Relaxed structures from a DFT study of In on Zn's site at the prismatic stacking fault on (11-20) in ZnO (P63mc)

They can include metastable forms and reference structures, such as a clean host or a free molecule. Learned potentials proposed many of the starting structures, and made any amorphous part.

A guest at one site (InO120Zn119, charge +1), relaxed in r2SCAN:
240
Lattice="10.4233 0 0 0 11.2085 0 -2.6058 0 24.4823" pbc="T T T"
Zn 0.022 0.934 0.691
O 3.256 0.931 0.687
Zn 5.233 0.933 0.691
O 8.468 0.932 0.695
O 0.65 4.672 0.696
Zn 2.627 4.671 0.69
O 5.862 4.673 0.696
Zn 7.839 4.672 0.695
Zn 0.022 6.539 0.693
O 3.256 6.537 0.69
Zn 5.234 6.539 0.692
O 8.468 6.538 0.694
O 0.65 10.275 0.695
Zn 2.627 10.273 0.688
O 5.862 10.276 0.693
Zn 7.84 10.274 0.693
O 0.647 1.868 2.311
Zn 2.624 1.867 2.297
O 5.86 1.869 2.308
Zn 7.837 1.868 2.306
Zn 0.019 3.735 2.306
O 3.253 3.732 2.307
Zn 5.231 3.735 2.305
O 8.465 3.734 2.312
O 0.648 7.471 2.314
Zn 2.625 7.469 2.303
O 5.86 7.471 2.312
Zn 7.838 7.471 2.307
Zn 0.019 9.338 2.306
O 3.254 9.335 2.304
Zn 5.231 9.337 2.303
O 8.466 9.338 2.311
Zn 0.013 0.928 3.916
O 3.249 0.925 3.915
Zn 5.227 0.927 3.91
O 8.46 0.93 3.927
O 0.643 4.667 3.931
Zn 2.62 4.667 3.915
O 5.855 4.667 3.928
Zn 7.832 4.669 3.921
Zn 0.015 6.534 3.922
O 3.25 6.532 3.924
Zn 5.227 6.533 3.918
O 8.461 6.536 3.93
O 0.642 10.27 3.932
Zn 2.62 10.268 3.912
O 5.856 10.27 3.927
Zn 7.833 10.272 3.92
O 0.635 1.862 5.545
Zn 2.611 1.865 5.511
O 5.849 1.86 5.536
Zn 7.825 1.869 5.53
Zn 0.006 3.73 5.536
O 3.243 3.728 5.54
Zn 5.221 3.727 5.532
O 8.453 3.734 5.548
Zn 2.614 7.466 5.53
O 5.85 7.464 5.546
Zn 7.827 7.471 5.536
Zn 0.008 9.33 5.536
O 3.244 9.332 5.536
Zn 5.222 9.328 5.528
O 8.454 9.339 5.548
O 0.637 7.465 5.552
Zn -0.006 0.915 7.136
O 3.231 0.923 7.138
Zn 5.207 0.912 7.123
Zn 2.603 4.672 7.135
Zn 7.816 4.679 7.147
Zn 5.215 6.518 7.142
Zn 2.601 10.268 7.128
Zn 7.816 10.278 7.146
O 8.445 0.935 7.16
O 0.629 4.656 7.166
O 5.841 4.654 7.161
Zn 0 6.522 7.151
O 3.238 6.531 7.155
O 8.449 6.542 7.164
O 0.627 10.26 7.172
O 5.84 10.259 7.162
Zn 2.584 1.889 8.705
O 5.837 1.858 8.746
O 3.241 9.315 8.75
O 0.617 1.85 8.778
Zn 7.813 1.887 8.757
Zn -0.005 3.729 8.781
O 3.232 3.736 8.77
Zn 5.21 3.729 8.777
O 8.445 3.745 8.778
Zn 2.606 7.442 8.772
O 5.845 7.447 8.775
O 0.632 7.458 8.785
Zn 7.822 7.468 8.781
Zn -0.004 9.318 8.778
Zn 5.219 9.306 8.761
O 8.446 9.344 8.78
Zn -0.064 0.948 10.334
Zn 5.282 0.938 10.319
O 3.272 0.957 10.29
Zn 2.601 10.158 10.325
O 8.405 0.992 10.387
O 0.644 4.598 10.389
Zn 2.609 4.639 10.355
O 5.856 4.594 10.387
Zn 7.827 4.633 10.374
Zn 0.007 6.56 10.375
O 3.257 6.584 10.389
Zn 5.232 6.557 10.369
O 8.462 6.596 10.389
O 0.637 10.226 10.397
O 5.843 10.195 10.382
Zn 7.82 10.22 10.368
O 0.581 1.037 12.244
In 2.653 1.044 12.246
O 5.755 0.994 12.248
O 3.239 4.55 12.238
O 8.462 4.607 12.248
O 0.649 6.595 12.249
O 5.849 6.592 12.246
Zn -0.044 10.215 12.245
O 3.231 10.201 12.231
Zn 5.245 10.197 12.244
Zn 7.763 0.97 12.254
Zn 0.004 4.638 12.256
Zn 5.216 4.631 12.251
Zn 2.615 6.548 12.25
Zn 7.822 6.568 12.254
O 8.421 10.226 12.252
Zn -0.01 7.48 13.84
O 3.229 7.45 13.845
Zn 5.21 7.465 13.849
O 0.616 9.364 13.837
Zn -0.077 1.908 13.887
Zn 5.277 1.908 13.906
O 8.384 1.858 13.851
O 0.616 3.747 13.865
Zn 2.584 3.82 13.906
O 5.834 3.773 13.868
Zn 7.811 3.755 13.854
O 8.438 7.465 13.851
Zn 2.586 9.297 13.865
O 5.817 9.346 13.858
Zn 7.799 9.324 13.86
O 3.26 1.929 13.968
O 5.829 0.936 15.497
Zn 7.805 0.917 15.504
O 0.607 0.95 15.461
Zn -0.014 4.7 15.495
O 3.234 4.698 15.508
Zn 5.211 4.701 15.504
O 8.437 4.67 15.475
Zn 7.812 6.539 15.486
O 0.619 6.563 15.466
Zn 2.592 6.558 15.5
O 5.837 6.562 15.477
Zn -0.019 10.285 15.478
O 3.212 10.278 15.452
Zn 5.192 10.282 15.488
O 8.432 10.265 15.466
Zn 2.573 0.921 15.568
Zn -0.005 1.883 17.107
O 3.233 1.883 17.119
Zn 5.212 1.882 17.123
O 8.444 1.871 17.089
O 0.627 3.747 17.086
O 5.84 3.745 17.095
Zn 7.817 3.741 17.105
Zn 2.603 3.75 17.125
Zn -0.003 7.488 17.1
O 3.236 7.491 17.093
Zn 5.214 7.486 17.107
O 8.445 7.477 17.088
Zn 7.813 9.341 17.103
O 0.627 9.357 17.078
Zn 2.603 9.351 17.105
O 5.835 9.354 17.088
O 0.634 0.942 18.704
Zn 2.609 0.941 18.745
O 5.848 0.94 18.718
Zn 7.825 0.938 18.723
O -1.97 4.676 18.708
Zn 0.007 4.682 18.719
O 3.244 4.685 18.72
Zn 5.221 4.681 18.726
O 0.636 6.549 18.701
O 5.848 6.547 18.708
Zn 7.826 6.544 18.718
Zn 2.613 6.551 18.721
O -1.972 10.28 18.704
Zn 0.005 10.282 18.714
O 3.24 10.286 18.705
Zn 5.219 10.283 18.722
O -1.963 1.875 20.326
Zn 0.013 1.876 20.334
O 3.25 1.881 20.338
Zn 5.228 1.877 20.343
O 0.642 3.742 20.321
Zn 2.619 3.746 20.342
O 5.855 3.742 20.328
Zn 7.832 3.742 20.335
O -1.963 7.479 20.323
Zn 0.014 7.479 20.33
O 3.249 7.483 20.326
Zn 5.227 7.479 20.336
O 0.642 9.347 20.317
Zn 2.62 9.348 20.333
O 5.854 9.346 20.324
Zn 7.831 9.345 20.332
O 0.647 0.936 21.938
O 5.86 0.936 21.946
Zn 7.837 0.937 21.948
O -1.958 4.676 21.943
Zn 0.019 4.676 21.947
O 3.254 4.68 21.948
O 0.647 6.542 21.937
Zn 2.625 6.545 21.948
O 5.86 6.542 21.942
Zn 7.837 6.543 21.947
O -1.959 10.279 21.941
Zn 0.019 10.278 21.943
O 3.253 10.281 21.941
Zn 5.231 10.278 21.949
Zn 2.624 0.938 21.955
Zn 5.231 4.676 21.952
O -1.956 1.872 23.56
Zn 0.021 1.871 23.558
O 3.256 1.874 23.563
Zn 5.234 1.871 23.565
O 0.65 3.737 23.556
Zn 2.627 3.74 23.564
O 5.862 3.738 23.561
Zn 7.839 3.739 23.561
O -1.956 7.476 23.56
Zn 0.021 7.474 23.559
O 3.256 7.477 23.56
Zn 5.234 7.475 23.563
O 0.65 9.341 23.553
Zn 2.627 9.343 23.559
O 5.862 9.341 23.559
Zn 7.839 9.343 23.56

A guest at one site (InO120Zn119, charge +1), relaxed in r2SCAN:
240
Lattice="10.4233 0 0 0 11.2085 0 -2.6058 0 24.4823" pbc="T T T"
Zn 0.022 0.936 0.697
O 3.256 0.934 0.692
Zn 5.234 0.936 0.697
O 8.468 0.934 0.696
O 0.651 4.674 0.695
Zn 2.627 4.672 0.694
O 5.863 4.675 0.697
Zn 7.84 4.673 0.7
Zn 0.022 6.54 0.695
O 3.256 6.538 0.689
Zn 5.234 6.541 0.697
O 8.469 6.539 0.695
O 0.651 10.278 0.693
Zn 2.628 10.277 0.692
O 5.863 10.279 0.693
Zn 7.84 10.277 0.697
O 0.651 1.871 2.312
Zn 2.628 1.869 2.308
O 5.863 1.871 2.311
Zn 7.84 1.87 2.312
Zn 0.022 3.737 2.31
O 3.256 3.736 2.307
Zn 5.234 3.737 2.31
O 8.469 3.736 2.313
O 0.651 7.476 2.31
Zn 2.628 7.475 2.304
O 5.863 7.477 2.31
Zn 7.84 7.475 2.31
Zn 0.022 9.342 2.309
O 3.257 9.341 2.306
Zn 5.234 9.342 2.308
O 8.469 9.341 2.311
Zn 0.02 0.935 3.924
O 3.254 0.935 3.927
Zn 5.232 0.934 3.922
O 8.466 0.936 3.93
O 0.648 4.673 3.929
Zn 2.625 4.674 3.916
O 5.861 4.673 3.927
Zn 7.838 4.674 3.923
Zn 0.02 6.54 3.921
O 3.254 6.539 3.921
Zn 5.232 6.539 3.92
O 8.466 6.541 3.928
O 0.648 10.276 3.928
Zn 2.625 10.277 3.916
O 5.861 10.277 3.925
Zn 7.838 10.278 3.923
O 0.643 1.868 5.548
Zn 2.621 1.872 5.535
O 5.856 1.868 5.545
Zn 7.834 1.873 5.539
Zn 0.015 3.734 5.536
O 3.25 3.737 5.536
Zn 5.228 3.733 5.532
O 8.461 3.74 5.545
O 0.644 7.472 5.546
Zn 2.621 7.478 5.527
O 5.856 7.473 5.542
Zn 7.833 7.478 5.536
Zn 0.016 9.34 5.537
O 3.25 9.344 5.539
Zn 5.228 9.339 5.533
O 8.462 9.344 5.546
Zn 5.22 0.928 7.145
Zn 2.611 4.676 7.131
Zn 7.823 4.68 7.144
Zn 0.004 6.527 7.143
O 3.244 6.539 7.149
Zn 5.221 6.525 7.138
Zn 2.613 10.295 7.133
Zn 7.827 10.29 7.145
Zn 0.007 0.928 7.151
O 3.244 0.948 7.164
O 8.456 0.946 7.166
O 0.636 4.664 7.166
O 5.848 4.662 7.158
O 8.454 6.545 7.162
O 0.639 10.272 7.162
O 5.853 10.274 7.154
Zn 2.61 7.496 8.739
O 0.64 1.859 8.782
Zn 2.615 1.874 8.784
O 5.849 1.859 8.778
Zn 7.825 1.877 8.782
Zn 0.004 3.722 8.774
O 3.242 3.744 8.765
Zn 5.217 3.722 8.767
O 8.454 3.745 8.773
O 0.637 7.469 8.77
O 5.853 7.468 8.761
Zn 7.828 7.486 8.772
Zn 0.008 9.339 8.774
Zn 5.228 9.335 8.763
O 3.252 9.35 8.751
O 8.458 9.351 8.771
Zn 2.599 4.691 10.302
Zn 7.829 4.655 10.345
Zn 2.626 10.218 10.343
Zn 0.018 0.961 10.368
O 3.257 0.974 10.383
Zn 5.227 0.95 10.356
O 8.473 0.992 10.384
O 0.64 4.613 10.387
O 5.86 4.632 10.359
Zn 0.016 6.587 10.358
O 3.249 6.625 10.361
Zn 5.227 6.592 10.351
O 8.471 6.606 10.385
O 0.656 10.211 10.388
O 5.868 10.204 10.376
Zn 7.839 10.238 10.363
Zn 2.605 0.875 12.232
O 5.852 0.976 12.237
Zn 7.822 0.956 12.237
Zn -0.069 4.663 12.22
O 3.288 4.653 12.183
Zn 5.295 4.653 12.221
O 0.642 6.592 12.249
O 5.848 6.617 12.235
Zn 7.82 6.602 12.239
Zn 2.608 6.661 12.198
Zn 0.007 10.225 12.243
O 3.256 10.159 12.23
Zn 5.231 10.211 12.233
O 8.464 10.21 12.246
O 0.648 1 12.257
O 8.404 4.612 12.251
Zn -0.077 1.826 13.841
Zn 5.263 1.821 13.849
In 2.608 3.718 13.845
Zn 7.762 3.726 13.847
Zn -0.014 7.485 13.841
Zn 5.2 7.483 13.839
Zn 2.598 9.318 13.844
Zn 7.808 9.335 13.841
O 3.247 1.761 13.86
O 8.388 1.858 13.859
O 0.537 3.746 13.852
O 5.752 3.74 13.863
O 3.218 7.438 13.853
O 8.436 7.463 13.853
O 0.624 9.349 13.854
O 5.83 9.348 13.855
O 0.607 0.946 15.464
Zn 2.573 0.857 15.53
O 5.819 0.928 15.491
Zn 7.796 0.909 15.499
Zn -0.086 4.703 15.519
O 3.234 4.696 15.546
Zn 5.249 4.702 15.524
O 8.379 4.66 15.47
O 0.605 6.538 15.467
Zn 7.795 6.549 15.477
Zn 2.573 6.587 15.509
O 5.818 6.563 15.472
O 3.223 10.232 15.474
Zn -0.02 10.274 15.477
Zn 5.202 10.264 15.484
O 8.431 10.261 15.469
Zn -0.018 1.868 17.102
O 3.212 1.867 17.081
Zn 5.195 1.864 17.111
O 8.432 1.863 17.089
O 0.609 3.742 17.077
O 5.82 3.732 17.109
Zn 7.799 3.723 17.118
Zn -0.014 7.481 17.103
O 3.228 7.472 17.109
Zn 5.208 7.483 17.113
O 8.436 7.467 17.086
O 0.619 9.345 17.084
Zn 2.595 9.335 17.12
O 5.835 9.345 17.095
Zn 7.812 9.337 17.102
Zn 2.578 3.724 17.176
O 0.627 0.938 18.702
Zn 2.603 0.933 18.731
O 5.835 0.937 18.713
Zn 7.813 0.93 18.724
O -1.981 4.669 18.708
Zn -0.007 4.675 18.726
O 3.234 4.676 18.735
Zn 5.212 4.676 18.741
O 0.625 6.539 18.702
Zn 2.601 6.542 18.738
O 5.839 6.539 18.711
Zn 7.817 6.538 18.72
O -1.978 10.274 18.705
Zn -0.002 10.278 18.718
O 3.235 10.28 18.71
Zn 5.214 10.277 18.724
O -1.971 1.869 20.324
Zn 0.005 1.868 20.335
O 3.241 1.872 20.326
Zn 5.22 1.87 20.343
O 0.634 3.736 20.322
O 5.848 3.735 20.335
Zn 7.825 3.735 20.342
O -1.97 7.473 20.322
Zn 0.007 7.476 20.334
O 3.243 7.479 20.332
Zn 5.221 7.476 20.341
O 0.636 9.342 20.319
Zn 2.613 9.344 20.341
O 5.849 9.342 20.327
Zn 7.826 9.341 20.335
Zn 2.61 3.736 20.362
O 0.643 0.935 21.939
O 5.855 0.934 21.946
O -1.963 4.673 21.943
O 0.643 6.539 21.938
O 5.855 6.539 21.944
O -1.962 10.276 21.94
Zn 0.014 10.276 21.948
O 3.25 10.279 21.943
Zn 2.62 0.935 21.955
Zn 7.832 0.934 21.952
Zn 0.013 4.673 21.951
O 3.25 4.677 21.953
Zn 5.228 4.674 21.96
Zn 2.62 6.543 21.957
Zn 7.833 6.54 21.95
Zn 5.227 10.276 21.953
O -1.958 1.871 23.559
Zn 0.019 1.869 23.563
O 3.254 1.872 23.56
Zn 5.232 1.87 23.568
O 0.648 3.736 23.557
Zn 2.624 3.738 23.573
O 5.861 3.736 23.564
Zn 7.838 3.737 23.567
O -1.958 7.476 23.558
Zn 0.019 7.475 23.562
O 3.255 7.478 23.562
Zn 5.232 7.475 23.567
O 0.648 9.341 23.555
Zn 2.625 9.344 23.566
O 5.86 9.341 23.56
Zn 7.838 9.342 23.564

A guest at one site (InO120Zn119, charge +1), relaxed in r2SCAN:
240
Lattice="10.4233 0 0 0 11.2085 0 -2.6058 0 24.4823" pbc="T T T"
Zn 0.018 0.935 0.701
O 3.251 0.934 0.691
Zn 5.228 0.935 0.707
O 8.464 0.933 0.699
O 0.646 4.673 0.694
Zn 2.623 4.672 0.698
O 5.858 4.676 0.698
Zn 7.835 4.673 0.703
Zn 0.018 6.54 0.699
O 3.251 6.539 0.691
Zn 5.229 6.541 0.701
O 8.464 6.539 0.696
O 0.646 10.277 0.694
Zn 2.623 10.275 0.697
O 5.857 10.278 0.694
Zn 7.835 10.276 0.702
O 0.648 1.871 2.312
Zn 2.625 1.87 2.311
O 5.86 1.872 2.314
Zn 7.838 1.87 2.317
Zn 0.02 3.737 2.314
O 3.254 3.736 2.308
Zn 5.231 3.738 2.315
O 8.466 3.736 2.313
O 0.648 7.475 2.311
Zn 2.625 7.474 2.31
O 5.86 7.476 2.311
Zn 7.838 7.474 2.315
Zn 0.02 9.341 2.314
O 3.254 9.34 2.308
Zn 5.231 9.341 2.313
O 8.466 9.34 2.313
Zn 0.02 0.933 3.927
O 3.254 0.933 3.923
Zn 5.231 0.933 3.927
O 8.466 0.934 3.93
O 0.648 4.672 3.929
Zn 2.625 4.673 3.923
O 5.861 4.672 3.929
Zn 7.838 4.673 3.928
Zn 0.02 6.538 3.926
O 3.254 6.539 3.924
Zn 5.232 6.538 3.925
O 8.466 6.539 3.929
O 0.648 10.275 3.929
Zn 2.626 10.276 3.924
O 5.86 10.275 3.928
Zn 7.838 10.276 3.928
O 0.647 1.867 5.547
Zn 2.624 1.872 5.533
O 5.859 1.867 5.544
Zn 7.837 1.872 5.541
Zn 0.018 3.734 5.541
O 3.253 3.737 5.54
Zn 5.231 3.733 5.539
O 8.465 3.738 5.547
O 0.647 7.471 5.546
Zn 2.624 7.476 5.536
O 5.859 7.471 5.544
Zn 7.837 7.476 5.541
Zn 0.019 9.338 5.542
O 3.253 9.342 5.543
Zn 5.23 9.337 5.539
O 8.465 9.343 5.547
Zn 0.013 0.924 7.149
Zn 5.225 0.922 7.144
Zn 2.619 4.681 7.142
Zn 0.014 6.527 7.15
Zn 5.226 6.526 7.146
Zn 2.619 10.284 7.145
O 3.25 0.939 7.152
O 8.462 0.94 7.163
O 0.644 4.663 7.164
O 5.857 4.663 7.16
Zn 7.832 4.681 7.15
O 3.251 6.544 7.156
O 8.463 6.545 7.162
O 0.644 10.268 7.166
O 5.856 10.268 7.161
Zn 7.832 10.285 7.151
O 0.646 1.859 8.777
Zn 2.62 1.881 8.759
O 5.862 1.859 8.766
Zn 7.837 1.88 8.775
Zn 0.018 3.727 8.78
O 3.256 3.743 8.764
Zn 5.231 3.726 8.775
O 8.467 3.745 8.774
O 0.648 7.465 8.774
Zn 2.623 7.481 8.768
O 5.863 7.463 8.768
Zn 7.838 7.48 8.778
Zn 0.018 9.331 8.78
O 3.255 9.346 8.769
Zn 5.23 9.326 8.771
O 8.466 9.349 8.775
Zn 5.245 0.956 10.345
Zn 2.634 4.644 10.344
Zn 0.019 0.958 10.358
O 3.274 0.985 10.354
O 8.476 0.99 10.38
O 0.665 4.611 10.384
O 5.878 4.61 10.376
Zn 7.847 4.64 10.362
Zn 0.029 6.571 10.362
O 3.273 6.602 10.372
Zn 5.245 6.571 10.356
O 8.484 6.598 10.383
O 0.665 10.215 10.388
Zn 2.635 10.232 10.356
O 5.87 10.206 10.381
Zn 7.841 10.235 10.363
Zn 2.604 0.986 12.177
O 5.859 0.985 12.232
Zn 7.829 0.963 12.232
Zn 0.016 4.643 12.24
O 3.269 4.612 12.223
Zn 5.24 4.644 12.232
O 8.474 4.608 12.245
O 0.659 6.601 12.247
Zn 2.627 6.57 12.222
O 5.872 6.6 12.237
Zn 7.842 6.575 12.24
Zn 0.014 10.233 12.241
Zn 5.22 10.235 12.234
O 8.471 10.216 12.245
O 0.644 0.998 12.256
O 3.245 10.235 12.255
Zn -0.076 1.902 13.796
O 3.247 1.904 13.783
Zn 5.261 1.903 13.799
Zn 2.583 3.797 13.808
Zn 7.809 3.751 13.836
O 3.235 7.431 13.849
Zn -0.007 7.472 13.834
Zn 5.214 7.462 13.829
Zn 2.587 9.268 13.785
O 5.829 9.338 13.838
Zn 7.806 9.319 13.817
O 8.39 1.857 13.861
O 0.616 3.74 13.858
O 5.832 3.766 13.855
O 8.444 7.46 13.855
O 0.619 9.355 13.862
O 0.534 0.942 15.468
In 2.606 0.918 15.473
O 5.734 0.942 15.471
Zn 7.745 0.923 15.474
O 3.209 4.641 15.473
Zn -0.024 4.686 15.474
Zn 5.19 4.688 15.476
O 8.428 4.664 15.471
O 0.615 6.547 15.469
Zn 2.588 6.519 15.472
O 5.823 6.549 15.47
Zn 7.799 6.532 15.472
Zn -0.089 10.239 15.47
O 3.238 10.171 15.467
Zn 5.254 10.232 15.472
O 8.375 10.268 15.468
Zn -0.086 1.894 17.13
Zn 5.253 1.896 17.137
O 8.377 1.861 17.083
O 0.604 3.733 17.085
Zn 2.574 3.796 17.129
O 5.818 3.759 17.092
Zn 7.797 3.754 17.096
O 3.223 7.436 17.091
Zn -0.018 7.468 17.093
Zn 5.203 7.459 17.101
O 8.431 7.466 17.086
Zn 2.575 9.272 17.135
O 5.818 9.334 17.103
Zn 7.797 9.325 17.11
O 0.605 9.351 17.076
O 3.235 1.904 17.163
O 0.609 0.94 18.695
O 5.821 0.929 18.726
Zn 7.8 0.924 18.734
O -1.987 4.668 18.708
Zn -0.013 4.678 18.723
O 3.229 4.675 18.733
Zn 5.208 4.681 18.734
O 0.619 6.543 18.704
Zn 2.594 6.538 18.738
O 5.835 6.543 18.715
Zn 7.812 6.539 18.72
O -1.991 10.272 18.706
Zn -0.017 10.273 18.717
O 3.211 10.277 18.694
Zn 5.194 10.27 18.726
Zn 2.577 0.925 18.793
O -1.982 1.868 20.325
Zn -0.008 1.872 20.343
O 0.625 3.737 20.321
O 5.839 3.737 20.331
Zn 7.816 3.738 20.34
O -1.979 7.474 20.324
Zn -0.003 7.476 20.336
O 3.235 7.481 20.329
Zn 5.214 7.475 20.343
O 0.627 9.345 20.318
Zn 2.603 9.342 20.345
O 5.834 9.344 20.328
Zn 7.812 9.339 20.34
O 3.233 1.876 20.352
Zn 5.212 1.874 20.358
Zn 2.6 3.742 20.358
O 0.632 0.934 21.939
O -1.971 4.672 21.942
O 0.635 6.541 21.938
O 5.847 6.54 21.945
O -1.973 10.276 21.941
O 3.24 10.28 21.942
Zn 2.608 0.934 21.978
O 5.847 0.933 21.953
Zn 7.824 0.934 21.958
Zn 0.005 4.674 21.953
O 3.242 4.678 21.952
Zn 5.22 4.675 21.96
Zn 2.612 6.544 21.958
Zn 7.825 6.54 21.953
Zn 0.004 10.275 21.951
Zn 5.218 10.276 21.959
O -1.965 1.871 23.56
Zn 0.011 1.871 23.568
O 3.248 1.875 23.57
Zn 5.226 1.872 23.577
O 0.641 3.737 23.556
Zn 2.618 3.741 23.576
O 5.854 3.737 23.563
Zn 7.831 3.739 23.569
O -1.964 7.475 23.558
Zn 0.012 7.474 23.566
O 3.248 7.478 23.562
Zn 5.225 7.474 23.571
O 0.641 9.341 23.555
Zn 2.618 9.342 23.57
O 5.853 9.341 23.562
Zn 7.83 9.341 23.569

A guest at one site (InO120Zn119, charge +1), relaxed in r2SCAN:
240
Lattice="10.4233 0 0 0 11.2085 0 -2.6058 0 24.4823" pbc="T T T"
Zn -0.004 0.932 0.669
O 3.227 0.934 0.688
Zn 5.205 0.929 0.676
O 8.443 0.935 0.697
O 0.626 4.675 0.664
Zn 2.605 4.672 0.659
O 5.835 4.668 0.692
Zn 7.809 4.671 0.672
Zn -0.007 6.541 0.658
O 3.232 6.535 0.686
Zn 5.209 6.537 0.677
O 8.441 6.535 0.694
O 0.628 10.28 0.686
Zn 2.607 10.274 0.674
O 5.838 10.274 0.693
Zn 7.813 10.275 0.679
Zn -0.031 3.724 2.223
O 0.602 1.867 2.32
Zn 2.585 1.859 2.29
O 5.824 1.862 2.31
Zn 7.798 1.861 2.298
O 3.212 3.727 2.291
Zn 5.191 3.723 2.282
O 8.423 3.737 2.32
O 0.62 7.473 2.285
Zn 2.599 7.478 2.283
O 5.827 7.467 2.31
Zn 7.801 7.475 2.293
Zn -0.014 9.337 2.276
O 3.226 9.34 2.301
Zn 5.203 9.338 2.296
O 8.433 9.339 2.311
Zn -0.035 0.863 3.878
O 3.207 0.921 3.911
Zn 5.186 0.916 3.905
O 8.418 0.937 3.937
O 0.625 4.703 3.851
Zn 2.643 4.691 3.88
O 5.766 4.661 3.933
Zn 7.727 4.69 3.885
O 8.417 6.528 3.93
Zn -0.036 6.596 3.888
O 3.208 6.555 3.925
Zn 5.187 6.554 3.922
O 0.612 10.235 3.924
Zn 2.593 10.253 3.916
O 5.82 10.265 3.93
Zn 7.795 10.262 3.923
O 0.624 1.765 5.547
Zn 2.643 1.815 5.546
Zn 7.725 1.822 5.546
O 5.764 1.862 5.548
In -0.002 3.724 5.546
O 3.122 3.736 5.548
Zn 5.136 3.729 5.547
O 8.347 3.736 5.549
O 0.597 7.439 5.548
Zn 2.58 7.477 5.547
O 5.817 7.465 5.548
Zn 7.791 7.475 5.547
Zn -0.021 9.319 5.546
O 3.21 9.34 5.548
Zn 5.189 9.335 5.547
O 8.426 9.339 5.548
Zn -0.036 0.853 7.209
O 3.209 0.926 7.18
Zn 5.186 0.907 7.184
O 8.421 0.943 7.156
O 0.627 4.697 7.243
Zn 2.642 4.701 7.21
O 5.768 4.656 7.162
Zn 7.727 4.7 7.205
Zn 5.187 6.546 7.169
O 8.42 6.535 7.164
Zn -0.036 6.587 7.203
O 3.21 6.563 7.17
O 0.615 10.227 7.169
Zn 2.592 10.262 7.174
O 5.823 10.259 7.164
Zn 7.795 10.271 7.167
O 0.616 1.858 8.766
Zn 2.596 1.867 8.81
O 5.837 1.855 8.778
Zn 7.808 1.87 8.804
O 3.227 3.734 8.797
Zn 5.202 3.716 8.821
O 8.435 3.745 8.769
O 0.634 7.466 8.805
Zn 2.611 7.487 8.821
O 5.841 7.46 8.78
Zn 7.813 7.484 8.811
Zn -0.003 9.329 8.826
O 3.24 9.349 8.788
Zn 5.215 9.331 8.808
O 8.447 9.349 8.779
Zn -0.023 3.713 8.88
Zn 0.027 0.969 10.397
O 3.266 0.996 10.391
Zn 5.235 0.968 10.394
O 8.482 0.997 10.383
O 0.667 4.613 10.414
Zn 2.637 4.631 10.411
O 5.873 4.61 10.389
Zn 7.839 4.634 10.397
Zn 0.026 6.577 10.413
O 3.269 6.59 10.393
Zn 5.238 6.574 10.394
O 8.481 6.592 10.384
O 0.667 10.224 10.391
Zn 2.638 10.241 10.397
O 5.876 10.217 10.388
Zn 7.843 10.241 10.392
O 5.885 0.997 12.25
O 8.492 10.219 12.248
O 0.673 1.002 12.251
Zn 2.643 0.969 12.273
Zn 7.854 0.969 12.266
Zn 0.034 4.646 12.292
O 3.282 4.613 12.263
Zn 5.251 4.641 12.274
O 8.489 4.611 12.251
O 0.675 6.602 12.263
Zn 2.646 6.572 12.276
O 5.885 6.6 12.251
Zn 7.854 6.572 12.269
Zn 0.038 10.249 12.274
O 3.28 10.218 12.254
Zn 5.25 10.245 12.269
Zn 7.845 9.335 13.85
Zn 0.026 1.881 13.855
O 3.264 1.861 13.862
Zn 5.239 1.88 13.852
O 8.475 1.861 13.857
O 0.659 3.745 13.871
Zn 2.634 3.726 13.861
O 5.87 3.746 13.862
Zn 7.843 3.726 13.854
Zn 0.026 7.49 13.86
O 3.265 7.468 13.863
Zn 5.24 7.486 13.853
O 8.475 7.467 13.857
Zn 2.634 9.334 13.855
O 0.659 9.355 13.861
O 5.87 9.352 13.859
O 0.653 0.943 15.471
Zn 2.628 0.925 15.483
O 5.864 0.943 15.471
Zn 7.839 0.925 15.478
Zn 0.022 4.686 15.487
O 3.259 4.667 15.476
Zn 5.234 4.684 15.482
O 8.47 4.667 15.469
O 0.653 6.549 15.474
Zn 2.628 6.53 15.483
O 5.864 6.548 15.47
Zn 7.839 6.531 15.478
Zn 0.022 10.289 15.482
O 3.259 10.27 15.473
Zn 5.234 10.288 15.48
O 8.47 10.27 15.468
Zn 0.026 1.874 17.089
O 3.26 1.868 17.089
Zn 5.237 1.874 17.089
O 8.471 1.869 17.085
O 0.655 3.74 17.09
Zn 2.632 3.734 17.092
O 5.866 3.74 17.088
Zn 7.842 3.735 17.086
Zn 0.025 7.48 17.091
O 3.26 7.473 17.089
Zn 5.237 7.479 17.089
O 8.472 7.474 17.084
O 0.654 9.345 17.087
Zn 2.632 9.339 17.091
O 5.866 9.345 17.087
Zn 7.843 9.34 17.087
O 0.654 0.936 18.704
Zn 2.631 0.934 18.704
O 5.865 0.936 18.705
Zn 7.842 0.935 18.701
O -1.952 4.674 18.7
Zn 0.025 4.675 18.703
O 3.26 4.673 18.707
Zn 5.236 4.674 18.703
O 0.654 6.541 18.705
Zn 2.631 6.539 18.704
O 5.865 6.541 18.705
Zn 7.842 6.54 18.699
O -1.952 10.277 18.702
Zn 0.025 10.278 18.703
O 3.26 10.276 18.706
Zn 5.237 10.278 18.704
O -1.956 1.871 20.32
Zn 0.022 1.87 20.314
O 3.256 1.87 20.324
Zn 5.233 1.869 20.317
O 0.651 3.736 20.319
Zn 2.628 3.736 20.316
O 5.861 3.736 20.323
Zn 7.838 3.737 20.307
O -1.955 7.477 20.317
Zn 0.022 7.476 20.315
O 3.256 7.475 20.323
Zn 5.233 7.475 20.317
O 0.651 9.341 20.321
Zn 2.628 9.341 20.317
O 5.862 9.341 20.323
Zn 7.839 9.343 20.313
O 0.644 0.933 21.936
Zn 2.621 0.933 21.93
O 5.855 0.934 21.941
Zn 7.832 0.935 21.926
O -1.961 4.676 21.927
Zn 0.017 4.673 21.923
O 3.25 4.672 21.94
Zn 5.226 4.672 21.929
O 0.645 6.538 21.936
Zn 2.622 6.539 21.93
O 5.855 6.538 21.941
Zn 7.832 6.542 21.922
O -1.961 10.278 21.936
Zn 0.016 10.275 21.928
O 3.25 10.276 21.941
Zn 5.227 10.275 21.931
Zn 0.008 1.868 23.539
Zn 5.216 1.866 23.546
O 0.636 3.733 23.546
Zn 2.613 3.734 23.54
Zn 7.821 3.734 23.519
O -1.969 7.478 23.547
Zn 0.009 7.474 23.54
Zn 5.218 7.474 23.545
Zn 2.614 9.339 23.545
Zn 7.825 9.344 23.538
O -1.971 1.871 23.555
O 3.24 1.867 23.559
O 5.845 3.734 23.558
O 3.242 7.472 23.558
O 0.637 9.34 23.553
O 5.848 9.34 23.559
